Relaxed structures from a DFT study of these cases:
- solid Ba(diglyme)(C2H12B2N)2 (C2H12B2N has SMILES [BH3-][N+]([BH3-])(C)C); molecular crystal, 4 formula units per primitive cell, hypothetical packing copied from the Ca analogue
- gaseous Ba(diglyme)(C2H12B2N)2 (C2H12B2N has SMILES [BH3-][N+]([BH3-])(C)C); 4 formula units per primitive cell, hypothetical packing copied from the Ca analogue

They can include metastable forms, forms that only their symmetry keeps from distorting, and reference structures, such as a clean host or a free molecule. Many lattices were held, and may come from another functional.

The crystal (BaB4C10H38N2O3), relaxed in rev-vdW-DF2 with the lattice free:
{"group": "Pnma", "cell": {"a": 10.35, "b": 11.113, "c": 18.807}, "sites": [["B", "4c", 0.0706, 0.25, 0.0791], ["B", "4c", 0.1137, 0.75, 0.8221], ["B", "4c", 0.1171, 0.75, 0.1417], ["B", "4c", 0.1295, 0.25, 0.6238], ["Ba", "4c", 0.2098, 0.75, 0.9817], ["C", "8d", 0.0114, 0.6408, 0.5898], ["C", "8d", 0.0777, 0.037, 0.3944], ["C", "8d", 0.0957, 0.1417, 0.1947], ["C", "8d", 0.2336, 0.1417, 0.7259], ["C", "8d", 0.234, 0.0654, 0.9348], ["H", "4c", 0.0251, 0.25, 0.6546], ["H", "4c", 0.0318, 0.75, 0.1866], ["H", "4c", 0.1296, 0.75, 0.7575], ["H", "4c", 0.1878, 0.25, 0.0708], ["H", "8d", 0.0221, 0.5478, 0.3937], ["H", "8d", 0.0235, 0.1582, 0.0522], ["H", "8d", 0.0539, 0.0606, 0.1703], ["H", "8d", 0.0546, 0.6321, 0.5362], ["H", "8d", 0.0749, 0.1422, 0.252], ["H", "8d", 0.0903, 0.6426, 0.6294], ["H", "8d", 0.1089, 0.6581, 0.1046], ["H", "8d", 0.1247, 0.0496, 0.3421], ["H", "8d", 0.1397, 0.1588, 0.5868], ["H", "8d", 0.1406, 0.1432, 0.7544], ["H", "8d", 0.1614, 0.6584, 0.8483], ["H", "8d", 0.1663, 0.0691, 0.9796], ["H", "8d", 0.1812, 0.0498, 0.8845], ["H", "8d", 0.1859, 0.6404, 0.2643], ["H", "8d", 0.2011, 0.1423, 0.1868], ["H", "8d", 0.2137, 0.6519, 0.4315], ["H", "8d", 0.2388, 0.0611, 0.6923], ["N", "4c", 0.0374, 0.25, 0.1615], ["N", "4c", 0.2447, 0.25, 0.6798], ["O", "4c", 0.063, 0.25, 0.4054], ["O", "8d", 0.1765, 0.031, 0.4484]]}

A free molecule (4 B, 1 Ba, 10 C, 38 H, 2 N and 3 O atoms), relaxed in rev-vdW-DF2:
58
pbc="F F F"
H 1.031 -2.988 -3.325
H -0.064 -3.075 -1.905
H 1.716 -3.11 -1.657
H 0.676 3.399 3.007
H -0.343 1.919 3.048
H 1.444 1.772 3.183
H 2.919 -1.024 -1.978
H 2.262 -0.909 -3.653
H 2.001 3.781 0.997
H 2.742 2.146 1.165
H 2.866 1.321 -2.866
H 1.07 1.224 -3.005
H 2.772 3.013 -1.189
H 0.968 3.052 -1.193
H 2.731 -3.979 2.448
H 1.417 -4.103 1.235
H 1.09 -4.552 2.938
H 2.635 -2.264 4.149
H 1.251 -1.126 4.188
H 0.995 -2.84 4.635
H -4.953 0.669 -2.671
H -3.366 0.036 -3.209
H -3.847 1.704 -3.652
H -5.049 2.384 -0.971
H -3.532 3.014 -0.256
H -3.942 3.419 -1.952
H 1.819 -1.767 0.442
H 1.739 -0.327 1.87
H 3.275 -1.627 1.825
H -0.924 -3.099 3.073
H -4.559 0.042 -0.299
H -1.708 2.684 -2.803
H -0.58 -2.611 1.151
H -0.661 -1.164 2.586
H -2.788 -0.705 -0.894
H -2.869 0.741 0.54
H -1.168 0.807 -2.325
H -1.249 2.25 -0.894
O 0.857 -1.265 -2.155
O 0.664 2.208 1.289
O 1.834 1.153 -1.06
C 0.898 -2.693 -2.27
C 0.618 2.335 2.716
C 2.077 -0.652 -2.593
C 1.889 2.71 0.74
C 1.953 0.847 -2.457
C 1.858 2.557 -0.762
C 1.648 -3.866 2.282
C 1.553 -2.159 3.974
C -3.903 0.932 -2.87
C -3.998 2.64 -1.176
N 1.241 -2.465 2.556
N -3.265 1.43 -1.625
B 2.081 -1.485 1.614
B -0.335 -2.332 2.333
B -3.386 0.303 -0.496
B -1.75 1.822 -1.936
Ba -0.356 -0.132 0.113

A free molecule (4 B, 1 Ba, 10 C, 38 H, 2 N and 3 O atoms), relaxed in rev-vdW-DF2:
58
pbc="F F F"
H 1.337 -3.016 -3.316
H 0.298 -3.182 -1.856
H 2.08 -3.067 -1.67
H 0.927 1.899 3.166
H 0.266 3.533 2.768
H -0.809 2.096 2.721
H 3.101 -0.917 -2.052
H 2.371 -0.832 -3.698
H 1.898 3.761 1.033
H 2.562 2.103 1.267
H 2.853 1.425 -2.886
H 1.067 1.211 -2.989
H 2.864 2.994 -1.078
H 1.07 3.078 -1.251
H 2.971 -3.796 2.501
H 1.979 -3.958 1.019
H 1.423 -4.724 2.539
H 0.618 -1.568 4.189
H 0.64 -3.349 4.362
H 2.188 -2.422 4.326
H -5.286 1.106 -1.746
H -4.152 -0.149 -2.335
H -4.347 1.37 -3.265
H -4.428 3.179 -0.854
H -2.659 3.453 -0.781
H -3.487 3.446 -2.371
H 2.031 -1.49 0.615
H 1.374 -0.335 2.153
H 3.123 -1.317 2.299
H -0.832 -3.707 2.39
H -4.318 1.108 0.525
H -1.902 1.784 -3.358
H -0.244 -2.847 0.669
H -0.9 -1.703 2.221
H -3.031 -0.308 -0.097
H -2.343 1.453 0.662
H -1.653 0.08 -2.317
H -0.948 1.843 -1.59
O 1.058 -1.304 -2.149
O 0.483 2.234 1.145
O 1.873 1.159 -1.06
C 1.211 -2.724 -2.258
C 0.212 2.455 2.536
C 2.209 -0.6 -2.628
C 1.781 2.696 0.754
C 1.985 0.883 -2.465
C 1.904 2.557 -0.743
C 1.943 -3.853 2.111
C 1.163 -2.484 3.928
C -4.326 0.932 -2.256
C -3.469 2.998 -1.365
N 1.206 -2.611 2.449
N -3.223 1.538 -1.468
B 1.992 -1.36 1.841
B -0.291 -2.731 1.902
B -3.236 0.907 0.003
B -1.846 1.297 -2.239
Ba -0.331 -0.219 0.047
